Relaxed structures: amorphous Sb10Te79Se11

A learned potential made each cell by melting and quenching, and DFT then relaxed it at 0 K.

A cell of the glass, with its volume free (10 Sb, 11 Se and 79 Te atoms), relaxed in r2SCAN+rVV10:
100
Lattice="15.199 0 0 0 15.199 0 0 0 15.199" pbc="T T T"
Te 4.556 11.459 0.07
Sb 6.625 6.364 0.248
Se 3.098 3.878 0.38
Te 9.534 6.231 0.482
Te 11.207 1.803 0.588
Te 6.253 1.382 0.797
Sb 1.911 6.132 0.778
Te 0.54 10.011 0.766
Sb 7.301 11.481 1.301
Te 12.395 13.21 1.295
Te 11.759 10.501 1.459
Te 1.785 12.434 1.57
Sb 3.845 9.254 1.759
Te 12.396 4.4 2.02
Te 4.025 0.61 2.185
Sb 8.423 15.132 2.265
Te 15.056 0.777 2.624
Te 9.292 4.296 2.56
Te 6.419 4.774 2.6
Te 6.555 9 2.572
Te 13.109 7.098 2.659
Se 0.576 3.507 3.028
Sb 3.231 3.456 2.99
Te 14.609 13.038 3.126
Se 6.735 13.379 3.109
Se 3.191 6.455 3.223
Te 9.666 10.663 3.266
Te 3.919 11.78 4.089
Te 10.699 13.263 4.315
Sb 0.678 6.601 4.446
Te 0.906 9.464 4.445
Te 8.627 1.701 4.563
Te 11.561 0.984 4.726
Te 9.31 7.022 4.934
Te 12.286 3.976 5.176
Te 5.889 2.66 5.352
Te 13.553 10.008 5.466
Te 2.247 0.232 5.622
Te 13.056 6.737 5.69
Te 0.198 3.313 5.787
Te 1.762 12.434 5.755
Se 4.7 14.824 5.888
Se 2.786 2.953 6.109
Te 5.788 11.184 6.203
Te 9.842 9.309 6.533
Te 8.884 13.587 6.463
Te 3.984 8.868 6.561
Te 5.869 5.147 6.739
Te 8.677 5.242 6.976
Te 2.284 6.363 6.966
Te 13.975 12.343 6.996
Te 10.497 1.122 7.523
Te 14.378 0.589 7.608
Sb 5.277 1.404 7.946
Te 11.583 3.684 7.985
Sb 4.319 13.037 8.044
Te 0.229 7.632 8.396
Te 5.803 7.878 8.436
Te 11.122 7.855 8.528
Te 10.082 12.474 8.729
Te 14.837 3.16 8.845
Se 6.469 14.433 8.883
Te 7.962 10.736 9.217
Te 7.355 3.198 9.38
Te 2.341 15.194 9.375
Te 13.278 9.999 9.516
Te 0.339 11.86 9.508
Te 2.135 4.141 9.744
Te 13.261 14.642 9.949
Te 2.059 9.058 10.033
Te 8.974 1.11 10.34
Te 4.158 7.235 10.64
Te 9.258 8.239 10.63
Te 4.205 11.438 10.571
Te 10.314 5.56 11.216
Te 13.105 5.97 11.22
Te 3.865 1.119 11.391
Te 15.183 0.608 11.5
Te 11.344 2.066 11.594
Te 6.756 11.849 11.622
Te 6.99 5.743 11.678
Te 13.158 9.165 12.183
Te 2.034 3.616 12.438
Te 0.678 12.345 12.549
Te 6.952 8.541 12.925
Te 9.881 11.592 12.937
Te 13.095 11.862 12.978
Se 1.01 5.963 13.082
Te 3.749 14.423 13.399
Te 1.726 9.907 13.453
Se 6.122 4.428 13.641
Te 10.386 3.698 13.739
Te 13.171 0.7 13.821
Te 6.481 14.471 13.848
Sb 13.764 5.284 13.928
Te 9.208 9.303 14.529
Te 9.678 13.694 14.679
Se 3.688 7.663 14.82
Se 13.451 7.584 15.044
Te 0.484 0.712 15.187

A cell of the glass, with its volume free (10 Sb, 11 Se and 79 Te atoms), relaxed in r2SCAN+rVV10:
100
Lattice="15.2215 0 0 0 15.2215 0 0 0 15.2215" pbc="T T T"
Te 7.639 7.678 0.109
Te 1.196 3.115 0.212
Te 4.184 0.686 0.529
Se 14.635 11.057 0.648
Sb 12.246 3.072 0.677
Te 4.631 5.142 0.712
Te 10.749 9.994 0.841
Te 8.146 12.916 0.871
Te 14.171 5.082 1.193
Te 6.622 2.154 1.533
Se 2.954 9.638 1.595
Te 13.701 0.897 1.701
Te 1.228 7.689 1.726
Se 12.005 6.573 1.946
Sb 12.622 11.996 2.051
Sb 9.815 14.98 2.093
Te 2.561 4.239 2.468
Te 8.91 5.991 2.598
Te 1.752 11.585 2.776
Te 7.086 11.69 3.08
Te 11.597 2.503 3.361
Te 5.072 7.854 3.409
Te 6.287 5.385 3.632
Te 7.703 0.733 3.707
Te 8.586 9.362 3.732
Te 12.821 9.69 3.793
Te 4.292 2.439 4.004
Te 2.368 0.401 4.142
Te 0.197 2.415 4.057
Se 10.379 13.493 4.27
Te 0.711 7.641 4.412
Te 14.597 13.354 4.39
Te 4.906 13.849 4.497
Te 9.657 4.264 4.749
Te 3.184 11.759 5.088
Te 2.652 5.938 5.472
Sb 12.308 14.915 5.475
Te 6.269 9.062 5.654
Te 10.262 10.364 5.749
Te 14.151 11.028 5.901
Te 13.406 4.843 6.199
Te 11.073 6.47 6.175
Te 1.218 3.717 6.443
Te 8.022 13.789 6.622
Te 10.475 1.862 6.868
Te 4.021 15.163 7.322
Te 7.241 2.672 7.421
Se 14.544 0.898 7.481
Te 3.83 8.737 7.454
Se 11.909 13.282 7.534
Te 12.685 8.567 7.596
Te 8.253 10.75 7.683
Te 4.453 3.714 8.147
Te 14.649 6.655 8.087
Te 2.029 12.436 8.5
Sb 12.719 2.725 8.638
Te 8.547 8.081 8.73
Sb 10.029 14.835 8.695
Te 6.545 5.431 8.798
Te 6.214 14.027 8.781
Te 4.288 10.931 9.115
Te 14.34 14.165 9.109
Te 10.579 4.943 9.542
Te 14.997 10.96 9.463
Te 3.098 1.371 9.639
Te 7.537 1.331 9.856
Te 2.535 5.445 9.914
Te 4.702 7.253 10.113
Te 1.043 8.478 10.074
Te 10.645 9.002 10.291
Te 15.191 3.3 10.473
Te 9.212 12.665 10.583
Te 11.782 0.912 10.746
Te 1.497 14.458 10.886
Sb 12.793 6.466 11.313
Te 9.691 3.092 11.399
Te 7.692 5.119 12.023
Te 6.947 10.578 12.065
Se 13.592 4.13 12.281
Te 8.538 14.665 12.444
Te 0.134 7.597 12.526
Te 12.821 10.29 12.508
Te 5.781 13.893 12.558
Te 0.452 1.124 12.798
Se 5.068 6.532 12.763
Te 9.058 8.712 12.781
Se 1.56 11.01 12.981
Te 4.72 1.207 13.16
Te 3.364 8.448 13.368
Se 11.314 6.554 13.499
Te 2.951 4.525 13.719
Sb 10.579 11.626 13.651
Sb 14.394 12.475 13.693
Te 3.122 12.636 14.147
Te 5.333 10.21 14.273
Se 11.998 13.621 14.581
Te 8.201 4.989 14.736
Te 8.629 1.721 14.903
Te 1.222 14.619 15.004
Sb 12.741 8.086 15.118

A cell of the glass, with its volume free (10 Sb, 11 Se and 79 Te atoms), relaxed in r2SCAN+rVV10:
100
Lattice="15.1825 0 0 0 15.1825 0 0 0 15.1825" pbc="T T T"
Te 4.312 9.354 0.002
Sb 5.834 13.682 0.044
Te 14.18 5.728 0.121
Sb 13.292 10.999 0.182
Te 12.444 0.996 0.685
Sb 11.28 4.211 0.753
Te 2.197 10.939 1.132
Se 14.155 8.718 1.379
Te 2.206 5.989 1.527
Te 8.901 1.012 1.628
Se 8.707 3.637 1.601
Te 6.428 11.162 1.563
Se 11.297 11.902 1.573
Te 14.945 13.031 1.605
Te 8.075 6.799 1.81
Te 10.869 6.776 2.021
Te 6.063 0.573 2.122
Te 14.773 2.4 2.056
Te 3.153 14.828 2.437
Te 4.618 6.505 2.823
Se 1.952 3.338 3.19
Te 5.431 3.921 3.433
Se 14.18 5.878 3.651
Te 11.827 2.408 3.787
Se 14.645 11.705 3.819
Te 4.221 12.401 3.774
Se 11.211 9.584 3.936
Te 1.881 8.626 3.969
Sb 14.187 8.569 3.959
Sb 12.048 12.069 4.132
Te 9.529 0.828 4.401
Te 8.652 12.887 4.416
Te 7.988 10.061 4.456
Te 8.332 4.731 4.595
Te 2.317 1.151 4.671
Te 11.228 4.997 5.049
Sb 1.024 5.497 5.339
Te 5.189 9.763 5.348
Te 13.746 0.014 5.645
Te 6.033 13.682 5.563
Te 4.643 2.718 5.897
Te 11.281 8.234 6.257
Te 2.174 10.015 6.328
Se 0.541 3.344 6.844
Te 7.535 6.131 6.851
Se 14.779 7.039 7.051
Te 8.763 9.423 7.115
Te 13.44 11.148 7.057
Te 3.397 14.026 7.058
Te 11.455 0.713 7.171
Te 3.67 6.431 7.252
Te 15.042 13.418 7.294
Te 11.468 3.537 7.607
Te 5.853 10.707 7.876
Te 6.46 3.85 7.999
Te 10.971 12.288 8.144
Te 7.42 0.673 8.299
Sb 1.616 7.934 8.456
Te 4.563 0.799 8.575
Sb 14.492 4.389 8.864
Te 8.079 13.283 9.032
Te 11.269 6.561 9.057
Sb 3.445 4.458 9.319
Te 5.243 8.35 9.43
Te 12.323 14.198 9.626
Te 1.823 11.385 9.865
Te 12.97 8.565 9.973
Te 14.568 1.824 10.219
Se 1.274 5.616 10.315
Te 8.971 8.099 10.337
Te 9.831 2.076 10.376
Te 1.931 14.083 10.857
Te 7.296 4.136 11.045
Te 4.707 13.743 11.064
Sb 10.875 10.004 11.266
Te 4.975 5.764 11.376
Te 6.73 9.746 11.395
Te 13.656 12.335 11.365
Te 12.338 2.95 11.821
Te 0.742 9.835 11.929
Te 8.1 13.311 11.893
Te 2.537 1.806 11.981
Te 9.282 0.565 12.642
Te 13.62 7.298 12.938
Te 5.003 0.997 13.007
Te 4.54 11.577 13.014
Te 2.652 8.113 13.093
Te 14.852 3.977 13.188
Te 10.487 4.993 13.316
Te 12.023 13.141 13.449
Te 7.768 4.013 13.856
Te 11.404 8.826 13.901
Te 14.182 15.027 14.062
Te 3.351 5.298 14.187
Te 2.337 12.876 14.293
Te 7.551 7.713 14.421
Te 1.06 2.029 14.772
Te 8.328 10.369 14.757
Se 8.396 13.658 14.814
Te 5.051 3.135 15.054

A cell of the glass, with its volume free (10 Sb, 11 Se and 79 Te atoms), relaxed in r2SCAN+rVV10:
100
Lattice="15.2587 0 0 0 15.2587 0 0 0 15.2587" pbc="T T T"
Se 11.321 7.994 0.18
Te 1.706 2.278 0.315
Te 7.275 14.431 0.617
Te 7.806 6.8 0.799
Te 2.826 8.012 0.889
Te 1.544 11.266 1.01
Te 3.982 5.374 1.362
Te 13.058 1.592 1.649
Te 6.198 2.874 2.126
Te 9.498 4.952 2.072
Te 11.833 10.547 2.086
Te 5.025 12.097 2.195
Te 8.282 0.821 2.588
Te 14.911 4.893 2.585
Te 15.23 7.645 2.704
Te 3.811 1.004 3.042
Te 10.387 13.915 3.108
Te 13.385 12.536 3.268
Te 1.54 14.513 3.383
Te 4.066 9.756 3.51
Te 11.312 2.446 3.598
Te 0.335 10.836 3.633
Te 9.454 10.925 3.609
Te 11.943 7.543 3.956
Te 14.843 1.105 4.054
Te 7.339 4.458 4.109
Se 6.507 12.885 4.081
Te 3.373 6.264 4.243
Te 9.246 8.175 4.256
Te 1.517 4.31 4.651
Sb 5.309 14.995 5.131
Te 6.064 9.14 5.289
Sb 12.99 3.772 5.495
Se 11.187 5.659 5.652
Te 10.592 14.892 5.674
Te 3.007 13.499 5.929
Te 7.846 2.379 6.217
Te 14.152 9.748 6.309
Te 11.576 10.886 6.489
Te 1.711 8.061 6.735
Te 15.102 5.888 6.849
Te 8.455 13.528 6.83
Te 14.323 13.903 6.884
Se 11.92 2.348 7.439
Te 4.169 4.697 7.383
Te 4.248 1.966 7.646
Te 4.556 9.756 7.585
Te 1.543 1.134 7.733
Te 8.136 4.582 7.816
Sb 0.347 11.614 7.974
Te 4.918 12.468 7.978
Se 8.181 9.952 8.244
Te 10.785 8.453 8.344
Sb 12.143 12.945 8.406
Te 7.693 0.414 8.608
Sb 10.891 4.427 8.656
Te 13.477 7.491 8.81
Sb 7.055 7.823 9.358
Te 0.398 2.956 9.455
Te 1.647 8.831 9.473
Se 13.829 11.569 9.873
Te 4.323 5.5 10.059
Te 10.329 0.346 10.264
Te 9.495 11.03 10.323
Te 1.65 13.747 10.291
Te 1.677 6.197 10.44
Te 9.546 6.821 10.422
Te 4.318 14.478 10.414
Te 6.909 2.575 10.929
Te 10.12 2.96 11.052
Te 13.404 5.981 11.318
Te 4.167 1.881 11.497
Se 6.793 9.027 11.628
Te 7.97 12.986 11.571
Se 4.082 10.947 11.678
Te 0.796 1.331 11.804
Se 13.512 8.428 12.193
Te 1.648 11.586 12.194
Te 12.593 14.648 12.154
Sb 4.341 8.417 12.428
Te 11.812 11.081 12.86
Te 1.364 3.808 13.143
Te 13.237 1.944 13.325
Te 7.503 0.78 13.384
Te 7.387 5.406 13.743
Te 1.595 7.508 13.706
Sb 9.769 9.219 13.732
Te 6.735 11.632 13.683
Te 4.653 4.855 13.848
Te 11.014 13.471 14.129
Sb 4.923 1.342 14.331
Te 13.812 4.845 14.297
Te 3.797 13.946 14.387
Te 1.246 15.004 14.609
Te 11.004 5.099 14.773
Sb 14.087 8.021 14.779
Te 10.864 2.141 14.852
Se 5.024 8.951 14.892
Te 14.395 10.928 14.859
Se 8.769 11.128 15.231

A cell of the glass, with its volume free (10 Sb, 11 Se and 79 Te atoms), relaxed in r2SCAN+rVV10:
100
Lattice="15.3189 0 0 0 15.3189 0 0 0 15.3189" pbc="T T T"
Sb 15.017 2.307 0.41
Te 1.482 13.756 0.612
Se 2.652 8.669 0.682
Te 8.917 1.073 0.949
Te 4.889 11.705 0.865
Te 2.249 6.157 1.128
Te 13.251 11.748 1.073
Te 6.628 14.706 1.181
Te 11.621 4.258 1.425
Te 8.98 12.834 1.404
Te 2.438 2.875 1.625
Sb 5.045 8.902 1.689
Te 13.463 7.91 1.811
Te 10.716 10.431 2.015
Te 15.092 0.085 2.185
Te 8.093 3.75 2.562
Se 4.942 6.05 2.642
Te 13.762 3.231 2.869
Te 5.668 2.323 3.124
Te 8.065 9.36 3.136
Te 11.611 14.079 3.428
Te 10.104 1.103 3.465
Te 1.064 6.671 3.756
Te 1.58 1.539 3.92
Te 13.705 10.419 3.853
Te 7.269 6.042 3.991
Sb 7.692 12.061 4.007
Te 1.764 12.893 4.02
Te 1.265 10.159 4.127
Te 6.473 15.259 4.273
Te 4.269 9.546 4.438
Sb 3.703 6.714 4.937
Te 11.999 7.041 5.02
Te 10.205 12.496 5.345
Te 4.164 3.471 5.539
Te 9.607 8.17 5.686
Se 13.78 8.614 5.893
Te 0.466 14.259 6.102
Te 13.337 3.97 6.452
Te 0.315 5.491 6.637
Se 11.323 1.28 6.707
Se 6.59 11.709 6.711
Te 7.039 0.684 7.037
Sb 6.838 3.578 6.97
Te 2.782 0.146 7.133
Te 6.263 6.83 7.322
Te 13.21 12.041 7.544
Sb 4.887 9.85 7.655
Sb 13.717 1.436 7.767
Te 8.938 10.744 7.842
Te 9.691 4.219 7.929
Se 2.537 7.832 7.857
Te 3.063 4.363 8.073
Te 1.019 9.835 8.131
Sb 9.999 14.761 8.219
Te 9.04 6.819 8.382
Te 2.978 11.786 8.547
Te 11.737 9.939 8.641
Te 12.323 5.874 9.243
Te 12.654 13.999 9.437
Te 5.386 3.509 9.492
Te 15.178 6.224 9.494
Te 5.919 13.302 9.598
Te 2.393 0.31 9.805
Te 1.065 2.805 9.78
Se 8.983 1.123 9.937
Se 12.453 2.208 9.973
Sb 5.266 6.773 10.038
Se 5.979 9.45 10.082
Te 8.59 12.406 10.25
Te 15.255 9.423 10.931
Te 11.485 11.427 11.274
Te 7.708 6.504 11.441
Te 9.91 9.012 11.476
Te 14.246 2.543 11.756
Te 11.709 6.891 11.783
Te 0.563 11.904 11.933
Sb 10.538 0.689 11.974
Te 4.099 10.28 12.088
Te 4.873 13.055 12.09
Te 7.359 3.541 12.153
Te 15.311 5.551 12.348
Te 6.131 0.806 12.372
Te 2.054 7.54 12.442
Te 8.657 14.175 13.11
Te 9.849 3.104 13.296
Te 2.675 3.193 13.286
Te 13.656 14.187 13.394
Se 10.857 12.688 13.617
Te 0.952 15.2 13.616
Te 3.885 5.664 13.767
Se 2.239 11.311 13.774
Te 6.574 8.104 14.096
Te 4.536 1.539 14.559
Te 10.253 9.481 14.633
Te 12.45 0.673 15.133
Te 13.104 5.874 15.083
Te 7.37 11.025 15.086
Te 14.556 9.6 15.224
Te 8.888 7.152 15.287

A cell of the glass, with its volume free (10 Sb, 11 Se and 79 Te atoms), relaxed in r2SCAN+rVV10:
100
Lattice="15.2458 0 0 0 15.2458 0 0 0 15.2458" pbc="T T T"
Sb 1.859 6.574 0.055
Te 9.954 6.224 0.243
Te 14.256 6.825 0.189
Te 10.42 8.915 0.225
Te 12.583 2.928 0.36
Se 2.547 9.189 0.442
Te 8.989 13.713 0.625
Te 15.083 10.81 0.754
Se 5.976 11.396 0.8
Te 12.797 14.907 0.976
Se 3.665 1.417 1.074
Te 12.59 12.03 1.099
Te 3.408 12.676 1.325
Te 7.358 6.474 1.451
Te 8.374 2.719 1.906
Te 0.065 3.243 2.056
Te 0.944 14.156 2.182
Te 5.205 15.096 2.373
Te 2.609 5.293 2.721
Te 11.29 9.242 2.861
Sb 3.035 9.341 3.019
Sb 1.992 1.458 3.122
Te 10.749 3.038 3.253
Te 4.756 6.997 3.259
Te 7.299 9.713 3.533
Te 12.03 0.463 3.689
Se 1.035 7.835 3.683
Te 6.388 2.112 3.79
Te 15.188 10.221 3.913
Te 9.249 7.888 4.203
Te 13.089 6.614 4.327
Te 13.272 12.955 4.548
Te 10.281 12.151 5.086
Te 3.217 14.217 5.176
Te 7.413 11.619 5.508
Te 14.006 4.348 5.589
Te 9.689 14.791 5.648
Te 14.993 1.135 6.048
Te 7.254 4.815 6.091
Se 1.214 4.86 6.103
Te 4.172 1.391 6.194
Te 12.534 8.691 6.323
Te 3.868 10.279 6.297
Te 1.284 11.228 6.304
Se 10.48 5.489 6.585
Te 3.926 7.484 6.59
Te 7.928 2.209 6.998
Te 13.966 13.744 7.13
Te 4.593 4.476 7.195
Sb 11.234 3.189 7.471
Te 14.903 7.813 7.724
Se 7.458 8.226 7.686
Te 2.639 13.528 7.907
Te 1.631 1.517 8.027
Se 8.558 14.588 8.036
Te 5.473 13.882 8.15
Te 9.142 10.093 8.204
Te 12.701 11.209 8.179
Sb 8.631 5.933 8.491
Te 1.744 4.658 8.668
Te 2.535 7.518 9.098
Te 13.206 4.254 9.317
Sb 14.904 10.035 9.418
Te 9.26 2.847 9.48
Te 11.512 7.006 9.805
Te 5.38 1.81 9.913
Te 5.612 4.679 9.862
Te 5.798 11.917 10.142
Te 10.074 13.414 10.085
Te 12.486 0.106 10.289
Se 10.092 9.308 10.423
Te 3.103 11.321 10.428
Te 0.088 1.128 10.525
Te 5.776 8.264 10.618
Te 1.712 13.845 10.949
Te 11.718 3.12 11.463
Te 8.127 7.219 11.79
Te 13.776 13.204 11.82
Te 13.413 9.184 11.887
Te 2.614 4.354 12.022
Te 8.253 15.067 11.994
Se 11.066 6.287 12.237
Te 1.644 6.96 12.186
Te 4.426 1.081 12.369
Te 11.26 12.167 12.558
Sb 14.023 6.331 12.667
Te 7.106 4.749 12.77
Se 8.017 11.131 12.817
Te 4.507 8.892 13.04
Te 0.196 10.763 13.093
Te 14.257 3.135 13.223
Te 2.698 13.275 13.835
Sb 10.537 14.876 13.838
Te 6.667 1.39 13.983
Sb 6.889 13.186 14.054
Te 10.172 2.684 14.17
Sb 6.929 9.46 14.512
Te 1.48 3.502 14.656
Te 0.327 14.635 14.761
Te 5.45 5.374 14.888
